Relaxed structures from a DFT study of N on O's site in amorphous InGaZnO4

They can include metastable forms and reference structures, such as a clean host or a free molecule. Learned potentials proposed many of the starting structures, and made any amorphous part.

A periodic cell (Ga24In24NO95Zn24, charge +1), relaxed in r2SCAN:
168
Lattice="12.747 0 0 0 12.747 0 0 0 12.747" pbc="T T T"
O 2.614 4.26 0.001
O 6.998 2.986 0.145
In 8.912 1.831 0.159
O 10.194 3.489 0.236
In 6.98 10.109 0.152
O 8.083 12.207 0.219
O 6.827 5.749 0.301
O 10.45 6.86 0.252
Zn 5.291 2.136 0.421
O 3.844 6.828 0.374
Ga 9.809 11.468 0.442
O 11.024 0.183 0.519
O 5.955 8.318 0.618
O 9.016 9.598 0.628
In 3.269 11.378 0.625
In 12.698 3.246 0.835
N 2.891 0.676 0.991
O 1.003 6.679 1.131
Zn 3.927 8.593 1.333
O 4.355 0.771 1.414
O 0.178 10.63 1.513
Zn 7.048 7.133 1.671
Zn 3.284 4.005 1.798
Zn 6.693 4.332 1.792
O 5.051 3.309 2.113
Zn 10.051 4.034 2.077
Ga 10.421 6.956 2.079
Zn 11.97 12.29 2.143
O 8.322 1.675 2.169
O 1.562 3.142 2.313
O 11.426 2.65 2.411
O 3.868 10.397 2.446
O 7.047 10.37 2.38
O 9.706 11.505 2.439
Ga 1.948 1.328 2.492
In 7.761 12.47 2.452
O 11.293 5.475 2.651
O 8.633 7.297 2.691
O 11.043 8.588 2.663
In 9.021 9.429 2.805
O 8.316 4.419 2.913
Ga 12.486 9.662 3.035
In 1.518 6.854 3.108
O 3.442 7.796 3.054
O 0.398 0.72 3.24
Zn 5.028 1.66 3.24
O 6.221 6.104 3.205
Ga 5.471 10.645 3.324
O 3.031 5.192 3.438
O 5.885 12.466 3.585
Ga 4.481 6.413 3.702
O 3.134 1.619 3.954
O 1.104 8.826 3.95
O 11.892 11.112 3.994
Ga 11.766 2.198 4.141
In 8.357 2.567 4.102
Ga 8.003 5.901 4.199
Zn 2.982 9.609 4.183
O 8.336 0.285 4.572
In 2.244 3.617 4.699
In 11.419 5.246 4.729
In 10.008 11.744 4.689
O 6.385 2.053 4.791
O 10.206 3.312 4.827
O 5.103 9.571 4.756
O 8.985 9.838 4.827
O 0.532 6.28 4.874
Zn 0.328 12.354 4.898
O 0.18 3.406 5.048
O 9.692 6.399 4.955
O 2.257 11.595 4.979
O 11.27 0.766 5.181
Ga 6.581 0.215 5.365
Ga 3.16 0.408 5.382
O 7.589 4.526 5.53
O 4.503 6.884 5.463
O 7.365 7.213 5.831
Ga 5.757 8.222 5.846
O 3.981 3.63 5.868
Zn 5.874 3.59 5.885
O 4.785 12.695 6.022
In 0.567 7.946 6.116
In 9.466 8.183 6.07
O 11.524 8.937 6.125
O 2.199 1.394 6.611
Zn 3.808 5.535 6.615
O 2.254 9.127 6.562
Zn 9.597 3.813 6.684
Zn 1.809 10.952 6.797
O 10.1 11.681 6.819
O 1.893 4.47 6.929
O 11.406 4.907 6.889
O 0.131 12.076 6.899
Ga 0.164 3.806 7.061
Ga 7.307 5.704 7.114
Zn 11.704 10.521 7.13
O 7.048 12.211 7.066
In 10.908 0.837 7.363
O 5.631 4.955 7.43
O 9.31 2.092 7.603
O 5.52 8.782 7.562
O 12.544 2.109 7.706
Ga 8.502 11.299 7.675
O 8.377 9.456 7.772
In 3.163 2.866 7.876
Ga 1.117 0.66 8.022
O 10.108 7.212 7.95
In 5.131 12.366 8.045
O 8.63 4.763 8.082
O 3.412 6.818 8.188
In 3.575 8.934 8.207
O 0.316 7.228 8.267
O 4.782 1.677 8.373
O 2.265 11.935 8.415
Ga 11.573 6.017 8.471
O 7.011 6.802 8.809
Zn 9.937 8.931 8.889
O 0.168 4.527 8.965
O 11.568 9.969 9.042
In 1.805 5.783 9.087
In 5.082 5.945 9.226
O 4.625 10.667 9.155
In 6.804 8.89 9.294
O 9.165 11.702 9.343
O 11.824 0.293 9.431
O 1.817 1.793 9.432
O 3.414 4.375 9.365
In 8.806 2.817 9.501
In 8.9 6.286 9.602
Zn 0.226 8.634 9.731
O 2.118 9.374 9.735
Ga 5.541 1.888 10.033
In 12.677 2.585 9.99
O 6.774 3.202 10.018
Ga 10.933 11.515 9.954
O 6.071 0.108 10.099
Ga 2.06 11.234 10.111
O 10.762 3.196 10.184
O 10.926 6.072 10.242
O 8.83 8.28 10.398
O 5.008 7.826 10.571
Zn 7.935 12.314 10.733
O 6.878 10.397 10.761
Ga 5.123 11.386 10.843
O 8.777 1.287 10.957
O 8.693 4.744 11.003
O 1.966 6.72 10.978
Zn 3.701 3.996 11.219
O 5.341 5.179 11.153
Zn 3.13 8.345 11.194
O 0.599 11.351 11.235
O 3.29 12.113 11.161
O 4.334 2.165 11.436
Ga 10.621 4.546 11.46
Ga 7 4.33 11.615
O 12.346 8.435 11.586
O 10.545 10.779 11.609
Zn 2.551 1.228 11.651
Zn 12.413 0.113 11.937
In 10.215 8.64 11.912
O 0.59 1.835 12.002
O 12.428 4.701 12.137
Ga 5.447 6.824 12.202
Zn 12.35 6.631 12.417
Zn 0.605 9.825 12.565
Ga 2.244 6.047 12.676
O 2.617 9.461 12.728
O 5.203 11.133 12.659

A periodic cell (Ga24In24NO95Zn24, charge +1), relaxed in HSE06:
168
Lattice="12.747 0 0 0 12.747 0 0 0 12.747" pbc="T T T"
O 6.991 3.003 0.141
In 6.983 10.109 0.142
In 8.881 1.856 0.158
O 10.165 3.491 0.233
O 8.079 12.194 0.215
O 6.811 5.753 0.295
O 3.832 6.876 0.304
O 10.451 6.895 0.272
Zn 5.28 2.16 0.425
Ga 9.808 11.475 0.437
O 11.043 0.158 0.526
O 5.967 8.32 0.607
O 9.015 9.606 0.623
In 3.301 11.36 0.623
In 12.695 3.219 0.822
N 2.933 0.638 1.033
O 1.018 6.657 1.154
Zn 3.935 8.586 1.333
O 4.362 0.786 1.426
O 0.17 10.604 1.526
Zn 7.037 7.127 1.675
Zn 3.266 4.001 1.817
Zn 6.688 4.338 1.788
O 5.047 3.317 2.115
Zn 10.059 4.047 2.073
Ga 10.404 6.972 2.094
Zn 11.986 12.269 2.141
O 8.3 1.658 2.154
O 1.554 3.112 2.253
O 11.43 2.655 2.4
O 3.897 10.383 2.444
O 7.051 10.366 2.375
O 9.694 11.501 2.44
In 7.763 12.456 2.445
Ga 1.956 1.322 2.497
O 11.265 5.492 2.67
O 8.621 7.311 2.694
O 11.03 8.592 2.69
In 9.018 9.436 2.801
O 8.308 4.41 2.919
O 3.441 7.761 3.041
Ga 12.48 9.653 3.05
In 1.518 6.848 3.127
O 0.405 0.715 3.231
Zn 5.031 1.674 3.249
O 6.213 6.101 3.217
Ga 5.49 10.634 3.337
O 3.016 5.17 3.477
O 5.903 12.452 3.591
Ga 4.475 6.396 3.722
O 1.114 8.824 3.947
O 3.131 1.637 3.964
O 11.886 11.108 3.998
Ga 11.768 2.206 4.128
In 8.369 2.551 4.074
Zn 2.982 9.617 4.149
Ga 7.997 5.891 4.204
O 8.346 0.286 4.556
In 11.407 5.253 4.732
In 10.008 11.745 4.68
O 6.409 2.059 4.783
O 10.196 3.311 4.815
In 2.26 3.607 4.76
O 5.107 9.559 4.759
O 9.002 9.836 4.82
O 0.502 6.308 4.874
Zn 0.328 12.356 4.887
O 0.185 3.409 5.027
O 9.68 6.402 4.955
O 2.273 11.603 4.979
O 11.258 0.774 5.162
Ga 6.593 0.222 5.352
Ga 3.17 0.414 5.384
O 7.592 4.54 5.548
O 4.5 6.879 5.473
O 7.361 7.224 5.846
O 4.003 3.62 5.91
Zn 5.895 3.586 5.905
Ga 5.749 8.217 5.862
O 4.798 12.723 6.024
In 0.56 7.949 6.133
In 9.473 8.184 6.056
O 11.526 8.933 6.14
O 2.203 1.394 6.604
Zn 3.824 5.53 6.642
O 2.223 9.124 6.61
Zn 9.576 3.816 6.678
Zn 1.812 10.962 6.791
O 10.091 11.697 6.808
O 1.889 4.439 6.897
O 11.405 4.901 6.878
O 0.125 12.078 6.873
Ga 0.158 3.801 7.05
Ga 7.316 5.72 7.124
Zn 11.69 10.533 7.129
O 7.054 12.214 7.05
In 10.899 0.845 7.339
O 5.644 4.982 7.45
O 9.319 2.1 7.619
O 5.506 8.77 7.581
O 12.527 2.104 7.679
Ga 8.503 11.302 7.669
O 8.377 9.463 7.769
In 3.152 2.854 7.894
O 10.107 7.204 7.937
Ga 1.103 0.66 7.998
In 5.158 12.384 8.036
O 8.63 4.773 8.089
O 3.398 6.82 8.204
In 3.567 8.935 8.223
O 0.312 7.218 8.272
O 4.773 1.672 8.393
O 2.216 11.933 8.424
Ga 11.572 6.01 8.459
O 7.028 6.811 8.825
O 0.178 4.52 8.945
Zn 9.94 8.917 8.875
O 11.561 9.971 9.036
In 1.798 5.785 9.103
O 4.6 10.707 9.126
In 5.084 5.976 9.222
In 6.824 8.882 9.284
O 9.151 11.708 9.335
O 11.808 0.286 9.413
O 1.796 1.811 9.38
O 3.404 4.387 9.351
In 8.82 2.81 9.512
In 8.912 6.282 9.604
Zn 0.229 8.638 9.741
O 2.13 9.374 9.752
Ga 10.916 11.513 9.937
Ga 5.545 1.879 10.042
In 12.68 2.574 9.962
O 6.792 3.176 10.029
O 6.078 0.103 10.1
Ga 2.06 11.238 10.116
O 10.776 3.175 10.195
O 10.925 6.041 10.224
O 8.86 8.27 10.397
O 5.01 7.827 10.558
O 6.86 10.37 10.747
Zn 7.937 12.322 10.738
Ga 5.122 11.381 10.823
O 8.781 1.294 10.974
O 8.697 4.743 10.997
O 1.933 6.71 10.984
O 5.363 5.189 11.125
Zn 3.724 4.006 11.2
Zn 3.122 8.326 11.215
O 0.605 11.354 11.239
O 3.292 12.109 11.167
O 4.334 2.168 11.438
Ga 10.629 4.531 11.456
Ga 7.005 4.335 11.603
O 12.337 8.439 11.593
O 10.531 10.788 11.596
Zn 2.569 1.21 11.729
Zn 12.405 0.117 11.919
In 10.217 8.655 11.916
O 0.6 1.835 11.982
O 12.41 4.701 12.17
Ga 5.457 6.835 12.184
Zn 12.342 6.637 12.455
Zn 0.607 9.836 12.567
O 5.217 11.135 12.64
O 2.665 4.28 12.746
Ga 2.242 6.044 12.677
O 2.62 9.476 12.739

A periodic cell (Ga24In24NO95Zn24, net moment 1 μB), relaxed in r2SCAN:
168
Lattice="12.747 0 0 0 12.747 0 0 0 12.747" pbc="T T T"
O 2.58 4.317 0.019
In 8.704 1.819 0.104
O 6.81 2.945 0.07
In 7.038 10.159 0.143
O 9.918 3.493 0.216
O 8.219 12.276 0.236
O 6.802 5.742 0.294
O 3.834 6.928 0.311
O 10.418 6.92 0.27
Zn 5.114 2.045 0.474
Ga 9.959 11.512 0.518
O 11.23 0.12 0.643
O 5.986 8.361 0.57
O 9.048 9.632 0.654
In 3.37 11.594 0.66
In 0.231 3.21 0.78
N 1.552 12.644 1.04
O 0.99 6.704 1.117
Zn 3.902 8.686 1.295
O 4.017 0.838 1.495
O 0.002 10.412 1.461
Zn 7.003 7.133 1.662
Zn 3.4 4.042 1.755
Zn 6.748 4.267 1.759
Zn 10.146 3.996 2.03
Ga 10.369 6.958 2.092
O 8.205 1.717 2.163
O 1.803 2.967 2.238
O 5.104 3.288 2.164
Zn 12.34 12.287 2.169
O 11.623 2.724 2.332
Ga 2.194 1.127 2.375
O 3.903 10.43 2.415
O 7.042 10.376 2.356
O 9.671 11.482 2.494
In 7.793 12.478 2.466
O 11.284 5.497 2.631
O 8.582 7.295 2.697
O 10.974 8.529 2.827
In 8.985 9.428 2.831
O 8.352 4.426 2.881
O 3.438 7.819 3.009
In 1.516 6.865 3.103
Ga 12.433 9.593 3.076
Zn 5.088 1.59 3.218
O 6.203 6.111 3.196
Ga 5.489 10.644 3.327
O 0.557 0.831 3.43
O 3.028 5.201 3.38
O 5.921 12.455 3.6
Ga 4.47 6.439 3.681
O 11.97 11.143 3.944
O 3.228 1.508 3.974
O 1.109 8.819 3.962
Ga 11.913 2.164 4.066
In 8.382 2.591 4.102
Zn 2.982 9.635 4.149
Ga 8.008 5.898 4.161
In 2.301 3.46 4.499
O 8.372 0.305 4.577
In 10.063 11.754 4.645
In 11.421 5.252 4.694
O 5.116 9.546 4.731
O 6.413 2.045 4.819
O 10.268 3.325 4.764
O 0.527 6.286 4.861
O 8.987 9.848 4.853
Zn 0.399 12.351 4.915
O 0.269 3.439 5.002
O 9.681 6.39 4.967
O 2.353 11.495 4.988
O 11.252 0.796 5.137
Ga 6.644 0.219 5.393
Ga 3.215 0.329 5.403
O 7.586 4.525 5.486
O 4.476 6.892 5.45
O 3.93 3.626 5.8
Zn 5.845 3.594 5.833
O 7.358 7.218 5.832
Ga 5.751 8.216 5.845
O 4.853 12.638 6.041
In 0.567 7.92 6.136
In 9.479 8.185 6.078
O 11.536 8.932 6.106
O 2.209 1.319 6.591
Zn 9.634 3.837 6.631
Zn 3.742 5.53 6.567
O 2.256 9.066 6.615
Zn 1.851 10.897 6.814
O 10.138 11.681 6.771
O 0.176 12.004 6.823
O 11.433 4.918 6.859
Ga 0.206 3.829 6.997
O 1.923 4.536 7.035
Ga 7.304 5.694 7.074
Zn 11.707 10.508 7.135
O 7.128 12.235 7.112
In 10.879 0.866 7.285
O 5.619 4.938 7.36
O 9.29 2.126 7.547
O 5.535 8.83 7.55
O 12.544 2.132 7.592
Ga 8.595 11.321 7.724
In 3.161 2.844 7.801
O 8.402 9.479 7.811
Ga 1.044 0.6 7.978
O 8.647 4.779 8.037
O 10.137 7.232 7.978
In 5.196 12.345 8.056
O 3.445 6.784 8.203
In 3.601 8.89 8.235
O 0.328 7.175 8.268
O 4.751 1.648 8.372
O 2.236 11.914 8.432
Ga 11.577 5.977 8.492
O 7.003 6.783 8.783
Zn 9.97 8.978 8.925
O 0.131 4.486 8.974
O 11.653 9.94 9.038
In 1.817 5.71 9.06
O 11.957 0.309 9.22
In 5.098 5.871 9.194
O 4.62 10.675 9.195
O 1.795 1.818 9.3
In 6.817 8.881 9.299
O 9.384 11.713 9.346
In 8.732 2.87 9.43
O 3.438 4.311 9.365
In 8.905 6.306 9.588
Zn 0.259 8.561 9.729
O 2.138 9.342 9.738
In 12.577 2.508 9.894
O 6.684 3.294 9.934
Ga 5.546 1.903 10.015
Ga 11.26 11.52 10.048
O 6.094 0.127 10.073
Ga 2.057 11.186 10.114
O 10.685 3.14 10.182
O 10.904 6.007 10.261
O 8.836 8.289 10.407
O 5.056 7.86 10.534
Zn 8.058 12.267 10.66
O 6.925 10.438 10.751
Ga 5.161 11.425 10.841
O 8.598 1.345 10.875
O 8.622 4.746 10.95
O 1.989 6.709 10.933
Zn 2.528 1.287 11.046
O 0.458 11.331 11.069
Zn 3.679 4.007 11.238
O 5.286 5.215 11.163
Zn 3.17 8.35 11.195
O 3.248 12.168 11.158
O 4.285 2.149 11.399
Ga 10.546 4.467 11.48
Ga 6.939 4.338 11.595
O 12.363 8.398 11.575
O 10.552 10.807 11.619
O 0.714 1.906 11.833
In 10.233 8.698 11.921
O 12.316 4.662 12.221
Ga 5.463 6.871 12.173
Zn 0.139 0.059 12.353
Zn 12.286 6.595 12.434
Zn 0.678 9.785 12.54
Ga 2.239 6.117 12.658
O 2.682 9.584 12.65
O 5.294 11.299 12.662

A periodic cell (Ga24In24NO95Zn24, net moment 1 μB), relaxed in HSE06:
168
Lattice="12.747 0 0 0 12.747 0 0 0 12.747" pbc="T T T"
O 2.633 4.333 0.013
In 8.688 1.831 0.106
O 6.808 2.951 0.064
In 7.031 10.158 0.138
O 9.902 3.493 0.216
O 3.818 6.977 0.233
O 8.212 12.279 0.241
O 6.781 5.74 0.29
O 10.419 6.949 0.288
Zn 5.103 2.048 0.47
Ga 9.946 11.516 0.507
O 11.229 0.105 0.647
O 5.997 8.359 0.562
O 9.039 9.644 0.646
In 3.387 11.593 0.655
In 0.214 3.189 0.777
N 1.58 12.651 1.023
O 1.008 6.678 1.135
Zn 3.905 8.691 1.285
O 4.027 0.83 1.511
O 0.031 10.422 1.484
Zn 6.741 4.261 1.749
Zn 6.998 7.122 1.662
Zn 3.384 4.037 1.773
Zn 10.145 4.003 2.026
Ga 10.358 6.972 2.106
O 8.201 1.706 2.158
O 1.791 2.958 2.215
O 5.097 3.282 2.153
Zn 12.308 12.278 2.182
O 11.623 2.727 2.332
Ga 2.193 1.13 2.375
O 3.922 10.434 2.413
O 7.047 10.38 2.351
O 9.668 11.481 2.494
In 7.801 12.474 2.467
O 11.255 5.507 2.648
O 8.576 7.311 2.698
O 10.97 8.542 2.823
In 8.987 9.437 2.824
O 8.337 4.421 2.887
O 3.441 7.796 2.986
In 1.521 6.866 3.113
Ga 12.434 9.595 3.08
Zn 5.082 1.585 3.218
O 6.198 6.118 3.208
Ga 5.504 10.64 3.334
O 0.555 0.822 3.416
O 3.022 5.194 3.407
O 5.94 12.448 3.605
Ga 4.467 6.439 3.694
O 3.216 1.522 3.983
O 1.119 8.82 3.951
O 11.959 11.134 3.959
Ga 11.925 2.164 4.058
In 8.388 2.585 4.084
Zn 2.976 9.657 4.111
Ga 8 5.894 4.165
In 2.311 3.462 4.528
O 8.38 0.306 4.567
In 10.059 11.754 4.646
In 11.406 5.256 4.699
O 5.122 9.54 4.728
O 6.433 2.051 4.814
O 10.257 3.328 4.76
O 9.006 9.842 4.844
O 0.5 6.309 4.853
Zn 0.398 12.348 4.907
O 0.281 3.432 4.997
O 9.671 6.396 4.963
O 2.364 11.507 4.994
O 11.249 0.803 5.125
Ga 6.654 0.228 5.385
Ga 3.222 0.341 5.412
O 7.582 4.539 5.497
O 4.471 6.894 5.456
O 3.938 3.619 5.822
Zn 5.854 3.595 5.842
O 7.355 7.228 5.845
Ga 5.746 8.216 5.855
O 4.862 12.662 6.042
In 9.486 8.183 6.067
O 11.537 8.923 6.125
In 0.559 7.916 6.152
O 2.219 1.313 6.608
Zn 9.624 3.834 6.634
Zn 3.752 5.528 6.585
O 2.222 9.064 6.66
Zn 1.852 10.905 6.811
O 10.133 11.695 6.766
O 0.171 12.006 6.811
O 11.437 4.91 6.851
Ga 0.207 3.822 6.997
O 1.922 4.518 7.027
Ga 7.31 5.704 7.08
Zn 11.697 10.515 7.136
O 7.135 12.238 7.101
In 10.888 0.869 7.269
O 5.624 4.959 7.373
O 9.315 2.127 7.57
O 12.545 2.126 7.587
O 5.521 8.813 7.564
Ga 8.597 11.324 7.722
In 3.157 2.838 7.815
O 8.4 9.486 7.812
Ga 1.036 0.592 7.98
O 8.644 4.781 8.041
O 10.134 7.221 7.967
In 5.218 12.36 8.047
O 3.434 6.786 8.216
In 3.593 8.889 8.244
O 0.323 7.162 8.272
O 4.745 1.644 8.384
O 2.199 11.903 8.445
Ga 11.577 5.967 8.485
O 7.018 6.789 8.791
Zn 9.97 8.961 8.914
O 0.136 4.475 8.964
O 11.647 9.937 9.036
In 1.812 5.702 9.063
O 11.949 0.302 9.207
In 5.099 5.905 9.185
O 4.609 10.706 9.166
O 1.785 1.817 9.299
In 6.829 8.873 9.29
O 9.377 11.714 9.342
In 8.75 2.859 9.443
O 3.434 4.319 9.354
In 8.914 6.298 9.586
Zn 0.263 8.556 9.74
O 2.151 9.338 9.754
In 12.577 2.499 9.884
O 6.709 3.265 9.941
Ga 5.556 1.894 10.016
Ga 11.251 11.515 10.037
O 6.102 0.121 10.069
Ga 2.054 11.18 10.123
O 10.697 3.125 10.197
O 10.901 5.981 10.246
O 8.861 8.276 10.408
O 5.066 7.862 10.518
O 6.913 10.416 10.743
Zn 8.059 12.273 10.658
Ga 5.161 11.417 10.82
O 8.61 1.346 10.89
O 8.627 4.748 10.948
O 1.953 6.694 10.931
Zn 2.53 1.285 11.038
O 5.316 5.226 11.13
O 0.456 11.33 11.069
Zn 3.713 4.018 11.222
Zn 3.161 8.331 11.215
O 3.249 12.166 11.154
O 4.29 2.15 11.39
Ga 10.553 4.457 11.481
Ga 6.948 4.335 11.583
O 12.353 8.404 11.587
O 10.545 10.811 11.613
O 0.702 1.909 11.829
In 10.232 8.706 11.925
Ga 5.474 6.881 12.154
O 12.302 4.661 12.254
Zn 0.135 0.056 12.355
Zn 12.28 6.602 12.468
Zn 0.674 9.8 12.547
O 5.293 11.288 12.64
Ga 2.236 6.109 12.65
O 2.682 9.604 12.657

A periodic cell (Ga24In24NO95Zn24, charge -1), relaxed in r2SCAN:
168
Lattice="12.747 0 0 0 12.747 0 0 0 12.747" pbc="T T T"
O 2.602 4.331 0.012
In 8.74 1.782 0.114
O 6.841 2.939 0.066
O 9.915 3.485 0.217
In 7.055 10.172 0.151
O 6.806 5.74 0.294
O 10.432 6.95 0.308
O 3.836 6.954 0.295
O 8.255 12.251 0.264
Zn 5.154 2.04 0.468
O 6.002 8.362 0.559
Ga 10.042 11.477 0.571
O 11.257 0.127 0.662
O 9.057 9.614 0.685
In 3.326 11.642 0.673
In 0.234 3.193 0.784
O 0.992 6.702 1.11
N 1.51 12.571 1.171
Zn 3.904 8.712 1.282
O 12.319 10.196 1.305
O 4.109 0.832 1.5
Zn 3.422 4.047 1.746
Zn 6.98 7.13 1.67
Zn 6.771 4.258 1.754
Zn 10.15 3.993 2.031
Ga 10.351 6.961 2.125
Zn 12.519 12.185 2.105
O 8.211 1.711 2.167
O 1.829 2.979 2.226
O 5.123 3.311 2.16
Ga 2.185 1.112 2.349
O 11.633 2.744 2.347
O 3.911 10.429 2.41
O 7.035 10.358 2.358
O 9.655 11.456 2.526
In 7.8 12.469 2.471
O 11.276 5.497 2.639
O 8.553 7.276 2.716
O 8.358 4.42 2.891
In 8.955 9.415 2.864
O 3.437 7.824 2.998
O 10.904 8.451 3.04
Ga 12.352 9.556 3.025
In 1.514 6.874 3.095
Zn 5.11 1.578 3.185
O 6.19 6.111 3.204
Ga 5.489 10.635 3.333
O 3.018 5.206 3.376
O 0.628 0.958 3.564
O 5.943 12.434 3.617
Ga 4.456 6.44 3.68
O 1.088 8.847 3.88
O 12.023 11.171 3.862
O 3.269 1.504 3.95
Ga 11.947 2.163 4.075
In 8.397 2.576 4.11
Zn 2.952 9.663 4.095
Ga 7.999 5.894 4.168
In 2.293 3.417 4.453
O 8.385 0.312 4.585
In 10.098 11.765 4.626
In 11.423 5.255 4.699
O 5.12 9.539 4.734
O 6.416 2.043 4.809
O 10.266 3.334 4.783
O 0.52 6.316 4.858
O 8.976 9.866 4.883
Zn 0.423 12.359 4.895
O 0.268 3.491 5.014
O 9.666 6.367 5.002
O 2.376 11.489 4.983
O 11.233 0.807 5.138
Ga 6.651 0.219 5.392
Ga 3.228 0.337 5.381
O 7.561 4.526 5.487
O 4.463 6.891 5.451
O 3.908 3.629 5.787
Zn 5.822 3.599 5.804
O 7.352 7.219 5.836
Ga 5.744 8.21 5.844
O 4.857 12.643 6.046
In 0.557 7.932 6.138
In 9.49 8.187 6.075
O 11.539 8.956 6.112
O 2.227 1.319 6.584
Zn 9.638 3.846 6.637
Zn 3.721 5.53 6.56
O 2.245 9.066 6.615
Zn 1.864 10.903 6.802
O 10.148 11.683 6.755
O 0.188 12.009 6.801
O 11.438 4.93 6.87
Ga 0.215 3.843 6.995
O 1.929 4.555 7.067
Ga 7.296 5.691 7.072
O 7.134 12.239 7.113
Zn 11.714 10.527 7.151
In 10.882 0.871 7.278
O 5.606 4.942 7.356
O 9.295 2.132 7.554
O 12.554 2.14 7.578
O 5.531 8.819 7.551
Ga 8.606 11.325 7.712
In 3.17 2.846 7.798
O 8.401 9.485 7.827
Ga 1.054 0.604 7.964
O 8.643 4.786 8.036
O 10.145 7.247 7.987
In 5.204 12.348 8.06
O 3.441 6.794 8.205
In 3.598 8.897 8.236
O 0.329 7.174 8.263
O 4.766 1.655 8.367
O 2.235 11.908 8.429
Ga 11.579 5.98 8.499
O 7.005 6.788 8.787
Zn 9.97 8.993 8.944
O 0.131 4.487 8.986
O 11.659 9.952 9.041
In 1.82 5.707 9.065
O 11.972 0.313 9.201
In 5.095 5.884 9.187
O 4.642 10.669 9.191
O 1.81 1.815 9.29
In 6.814 8.891 9.303
O 9.404 11.738 9.322
In 8.734 2.858 9.439
O 3.45 4.314 9.367
In 8.907 6.312 9.591
Zn 0.261 8.561 9.712
O 2.138 9.351 9.737
In 12.585 2.503 9.886
O 6.691 3.288 9.937
Ga 5.551 1.898 10.018
O 6.091 0.122 10.081
Ga 2.039 11.195 10.118
Ga 11.284 11.535 10.065
O 10.688 3.124 10.185
O 10.901 5.992 10.262
O 8.847 8.289 10.424
O 5.054 7.873 10.531
Zn 8.091 12.239 10.67
O 6.943 10.448 10.757
Ga 5.153 11.422 10.848
O 8.596 1.328 10.881
O 8.629 4.744 10.948
O 1.998 6.71 10.928
Zn 2.527 1.294 11.061
O 0.441 11.349 11.071
O 3.246 12.172 11.143
Zn 3.697 4.011 11.236
O 5.302 5.224 11.155
Zn 3.161 8.363 11.206
O 4.292 2.153 11.397
Ga 10.553 4.453 11.48
O 12.355 8.373 11.534
Ga 6.95 4.336 11.597
O 10.502 10.824 11.597
O 0.719 1.936 11.812
In 10.254 8.719 11.943
O 12.309 4.662 12.238
Ga 5.472 6.88 12.166
Zn 0.222 0.083 12.406
Zn 12.28 6.595 12.439
Zn 0.652 9.773 12.55
Ga 2.244 6.125 12.654
O 2.632 9.585 12.659
O 5.251 11.232 12.66
